Relaxed structures from a DFT study of the reaction H* + H* → H2(g) (recombinative desorption) at two neighbouring top atoms (Si-H and Si-H) on H-covered Si(111)

They can include metastable forms and reference structures, such as a clean host or a free molecule. Learned potentials proposed many of the starting structures, and made any amorphous part.

A slab (H18Si72), relaxed in r2SCAN+rVV10 with the first 27 atoms held:
90
Lattice="11.5311 0 0 -5.7655 9.9862 0 0 0 27.5" pbc="T T F"
H 0 0 6
H 3.844 0 6
H 7.687 0 6
H -1.922 3.329 6
H 1.922 3.329 6
H 5.765 3.329 6
H -3.844 6.657 6
H 0 6.657 6
H 3.844 6.657 6
Si 0 0 7.49
Si 3.844 0 7.49
Si 7.687 0 7.49
Si -1.922 3.329 7.49
Si 1.922 3.329 7.49
Si 5.765 3.329 7.49
Si -3.844 6.657 7.49
Si 0 6.657 7.49
Si 3.844 6.657 7.49
Si 0 2.219 8.275
Si 3.844 2.219 8.275
Si 7.687 2.219 8.275
Si -1.922 5.548 8.275
Si 1.922 5.548 8.275
Si 5.766 5.548 8.275
Si -3.844 8.877 8.275
Si 0 8.877 8.275
Si 3.844 8.877 8.275
Si 0 2.219 10.624
Si 3.844 2.219 10.624
Si 7.688 2.219 10.624
Si -1.921 5.547 10.624
Si 1.922 5.547 10.624
Si 5.766 5.547 10.624
Si -3.843 8.876 10.624
Si 0.001 8.876 10.624
Si 3.844 8.876 10.624
Si 1.923 1.109 11.41
Si 5.766 1.109 11.41
Si 9.61 1.109 11.41
Si 0.001 4.437 11.41
Si 3.845 4.438 11.41
Si 7.688 4.438 11.41
Si -1.921 7.766 11.41
Si 1.923 7.766 11.41
Si 5.766 7.766 11.41
Si 1.923 1.108 13.763
Si 5.767 1.108 13.763
Si 9.611 1.108 13.763
Si 0.002 4.437 13.763
Si 3.845 4.437 13.763
Si 7.689 4.437 13.763
Si -1.92 7.765 13.763
Si 1.923 7.765 13.763
Si 5.767 7.765 13.763
Si -1.92 3.327 14.549
Si 1.924 3.327 14.549
Si 5.768 3.327 14.549
Si -3.842 6.656 14.549
Si 0.002 6.656 14.549
Si 3.846 6.656 14.549
Si -5.764 9.984 14.549
Si -1.92 9.984 14.549
Si 1.924 9.984 14.549
Si -1.919 3.326 16.901
Si 1.925 3.326 16.901
Si 5.768 3.327 16.901
Si -3.842 6.655 16.901
Si 0.002 6.655 16.901
Si 3.846 6.655 16.901
Si -5.763 9.984 16.901
Si -1.919 9.984 16.901
Si 1.924 9.984 16.901
Si 0.003 2.216 17.663
Si 3.847 2.216 17.663
Si 7.69 2.217 17.663
Si -1.919 5.545 17.663
Si 1.924 5.545 17.663
Si 5.768 5.545 17.663
Si -3.841 8.874 17.663
Si 0.003 8.874 17.663
Si 3.846 8.874 17.663
H 0.003 2.216 19.159
H 3.848 2.217 19.159
H 7.69 2.217 19.159
H -1.919 5.545 19.159
H 1.924 5.545 19.159
H 5.768 5.545 19.159
H -3.84 8.874 19.159
H 0.003 8.874 19.159
H 3.847 8.874 19.159

A slab (H16Si72), relaxed in r2SCAN+rVV10 with the first 27 atoms held:
88
Lattice="11.5311 0 0 -5.7655 9.9862 0 0 0 27.5" pbc="T T F"
H 0 0 6
H 3.844 0 6
H 7.687 0 6
H -1.922 3.329 6
H 1.922 3.329 6
H 5.765 3.329 6
H -3.844 6.657 6
H 0 6.657 6
H 3.844 6.657 6
Si 0 0 7.49
Si 3.844 0 7.49
Si 7.687 0 7.49
Si -1.922 3.329 7.49
Si 1.922 3.329 7.49
Si 5.765 3.329 7.49
Si -3.844 6.657 7.49
Si 0 6.657 7.49
Si 3.844 6.657 7.49
Si 0 2.219 8.275
Si 3.844 2.219 8.275
Si 7.687 2.219 8.275
Si -1.922 5.548 8.275
Si 1.922 5.548 8.275
Si 5.766 5.548 8.275
Si -3.844 8.877 8.275
Si 0 8.877 8.275
Si 3.844 8.877 8.275
Si 0.003 2.221 10.626
Si 3.845 2.22 10.625
Si 7.687 2.219 10.622
Si -1.921 5.55 10.625
Si 5.757 5.542 10.627
Si 1.923 5.55 10.625
Si -3.839 8.875 10.623
Si 0.004 8.877 10.623
Si 3.845 8.873 10.622
Si 1.925 1.11 11.408
Si 5.768 1.111 11.41
Si 9.611 1.108 11.401
Si 0.003 4.441 11.412
Si 3.831 4.431 11.43
Si 7.686 4.438 11.401
Si -1.916 7.768 11.411
Si 1.924 7.768 11.412
Si 5.771 7.764 11.399
Si 5.766 7.737 13.747
Si 1.93 1.111 13.765
Si 5.772 1.114 13.761
Si 9.609 1.105 13.753
Si 3.828 4.438 13.796
Si 7.667 4.447 13.751
Si -0.002 4.459 13.77
Si -1.905 7.766 13.763
Si 1.93 7.76 13.763
Si 3.853 -0.001 14.54
Si 9.602 3.335 14.501
Si -3.83 6.662 14.543
Si 1.926 9.981 14.545
Si 5.774 9.969 14.499
Si 1.883 3.318 14.59
Si 5.762 3.329 14.56
Si 0.013 6.669 14.583
Si 3.847 6.658 14.572
Si 3.879 0.006 16.887
Si 5.793 3.347 16.913
Si -1.923 3.364 16.867
Si -3.819 6.648 16.893
Si 0.119 6.624 16.937
Si 3.801 6.629 16.923
Si -5.736 9.938 16.87
Si 1.938 9.983 16.895
Si 2.007 3.493 17.012
Si 0.087 2.245 17.183
Si -1.862 5.58 17.649
Si -3.795 8.871 17.645
Si 3.878 2.216 17.671
Si 7.715 2.211 17.651
Si 5.77 5.574 17.662
Si 0.023 8.861 17.659
Si 3.853 8.865 17.651
Si 1.968 5.616 18.004
H 7.75 2.231 19.145
H -1.914 5.518 19.141
H -3.833 8.884 19.14
H 3.883 8.908 19.145
H 3.898 2.197 19.166
H 5.794 5.563 19.157
H 0.017 8.904 19.154

A slab (H16Si72), relaxed in r2SCAN+rVV10 with the first 27 atoms held:
88
Lattice="11.5311 0 0 -5.7655 9.9862 0 0 0 27.5" pbc="T T F"
H 0 0 6
H 3.844 0 6
H 7.687 0 6
H -1.922 3.329 6
H 1.922 3.329 6
H 5.765 3.329 6
H -3.844 6.657 6
H 0 6.657 6
H 3.844 6.657 6
Si 0 0 7.49
Si 3.844 0 7.49
Si 7.687 0 7.49
Si -1.922 3.329 7.49
Si 1.922 3.329 7.49
Si 5.765 3.329 7.49
Si -3.844 6.657 7.49
Si 0 6.657 7.49
Si 3.844 6.657 7.49
Si 0 2.219 8.275
Si 3.844 2.219 8.275
Si 7.687 2.219 8.275
Si -1.922 5.548 8.275
Si 1.922 5.548 8.275
Si 5.766 5.548 8.275
Si -3.844 8.877 8.275
Si 0 8.877 8.275
Si 3.844 8.877 8.275
Si -0.001 2.217 10.625
Si 3.844 2.218 10.625
Si 7.689 2.215 10.623
Si -1.923 5.546 10.625
Si 1.921 5.545 10.626
Si 5.769 5.544 10.623
Si -3.843 8.887 10.627
Si 0 8.877 10.622
Si 3.847 8.877 10.622
Si 1.922 1.124 11.43
Si 5.766 1.107 11.41
Si 9.61 1.107 11.413
Si -0.001 4.434 11.412
Si 3.845 4.435 11.408
Si 7.689 4.433 11.411
Si -1.923 7.768 11.401
Si 1.925 7.766 11.401
Si 5.771 7.764 11.399
Si 5.792 7.782 13.747
Si 1.915 1.124 13.797
Si 5.765 1.101 13.761
Si 9.62 1.106 13.763
Si -0.019 4.43 13.77
Si 3.847 4.431 13.765
Si 7.697 4.424 13.763
Si -1.94 7.78 13.75
Si 1.926 7.769 13.753
Si 5.771 3.32 14.541
Si 7.691 6.643 14.543
Si -0.009 6.661 14.5
Si 3.864 6.66 14.499
Si 1.928 9.985 14.545
Si 3.842 0.003 14.56
Si 9.606 3.312 14.583
Si 1.911 3.369 14.592
Si -5.764 9.984 14.573
Si 0.002 0.049 16.923
Si -1.834 3.242 16.937
Si 5.779 3.295 16.887
Si -3.823 6.64 16.893
Si -0.03 6.639 16.867
Si 3.9 6.654 16.868
Si -1.923 9.952 16.914
Si 1.933 9.973 16.894
Si 1.822 3.17 17.015
Si 1.943 5.457 17.182
Si -1.919 5.48 17.649
Si 5.795 5.508 17.645
Si 3.865 2.189 17.672
Si 7.713 2.207 17.659
Si -3.863 8.858 17.662
Si 0.021 8.855 17.651
Si 3.857 8.872 17.651
Si -0.037 2.143 18.004
H 5.764 5.535 19.14
H -1.892 5.556 19.141
H 0.021 8.815 19.145
H 3.835 8.824 19.145
H 3.893 2.182 19.166
H 7.673 2.19 19.154
H -3.842 8.843 19.158

A slab (H16Si72), relaxed in r2SCAN+rVV10 with the first 27 atoms held:
88
Lattice="11.5311 0 0 -5.7655 9.9862 0 0 0 27.5" pbc="T T F"
H 0 0 6
H 3.844 0 6
H 7.687 0 6
H -1.922 3.329 6
H 1.922 3.329 6
H 5.765 3.329 6
H -3.844 6.657 6
H 0 6.657 6
H 3.844 6.657 6
Si 0 0 7.49
Si 3.844 0 7.49
Si 7.687 0 7.49
Si -1.922 3.329 7.49
Si 1.922 3.329 7.49
Si 5.765 3.329 7.49
Si -3.844 6.657 7.49
Si 0 6.657 7.49
Si 3.844 6.657 7.49
Si 0 2.219 8.275
Si 3.844 2.219 8.275
Si 7.687 2.219 8.275
Si -1.922 5.548 8.275
Si 1.922 5.548 8.275
Si 5.766 5.548 8.275
Si -3.844 8.877 8.275
Si 0 8.877 8.275
Si 3.844 8.877 8.275
Si 0 2.22 10.626
Si 3.844 2.219 10.625
Si 7.688 2.218 10.624
Si -1.92 5.547 10.625
Si 1.921 5.548 10.626
Si 5.765 5.546 10.622
Si -3.843 8.877 10.622
Si 0.001 8.877 10.624
Si 3.843 8.877 10.624
Si 1.922 1.11 11.411
Si 5.766 1.109 11.41
Si 9.61 1.109 11.413
Si 0.002 4.437 11.417
Si 3.843 4.438 11.411
Si 7.688 4.438 11.406
Si -1.921 7.767 11.406
Si 1.923 7.766 11.413
Si 5.767 7.766 11.401
Si 1.922 1.111 13.765
Si 5.767 1.109 13.763
Si 9.611 1.109 13.768
Si 0 4.439 13.774
Si 3.845 4.44 13.766
Si 7.685 4.439 13.758
Si -1.923 7.769 13.758
Si 1.923 7.766 13.767
Si 5.771 7.765 13.751
Si 3.845 0 14.547
Si 5.767 3.328 14.548
Si 9.606 3.329 14.548
Si -3.841 6.656 14.543
Si -0.003 6.661 14.548
Si 3.852 6.66 14.543
Si -5.762 9.98 14.543
Si 7.689 -0.001 14.551
Si 1.924 3.329 14.556
Si 1.932 3.321 16.926
Si 5.769 3.327 16.899
Si 9.605 3.33 16.908
Si -3.84 6.655 16.894
Si -0.001 6.659 16.907
Si 3.854 6.658 16.903
Si -1.918 9.983 16.899
Si 1.925 9.984 16.903
Si 5.769 9.972 16.902
Si -0.001 2.209 17.586
Si 1.928 5.549 17.592
Si 3.857 2.21 17.672
Si 7.687 2.215 17.667
Si -1.921 5.548 17.668
Si 5.773 5.544 17.664
Si -3.836 8.87 17.664
Si 0.003 8.877 17.667
Si 3.844 8.874 17.669
H 3.867 2.204 19.167
H 7.682 2.216 19.163
H 5.779 5.546 19.159
H -1.931 5.554 19.163
H -3.836 8.865 19.159
H -0.001 8.881 19.162
H 3.847 8.874 19.164
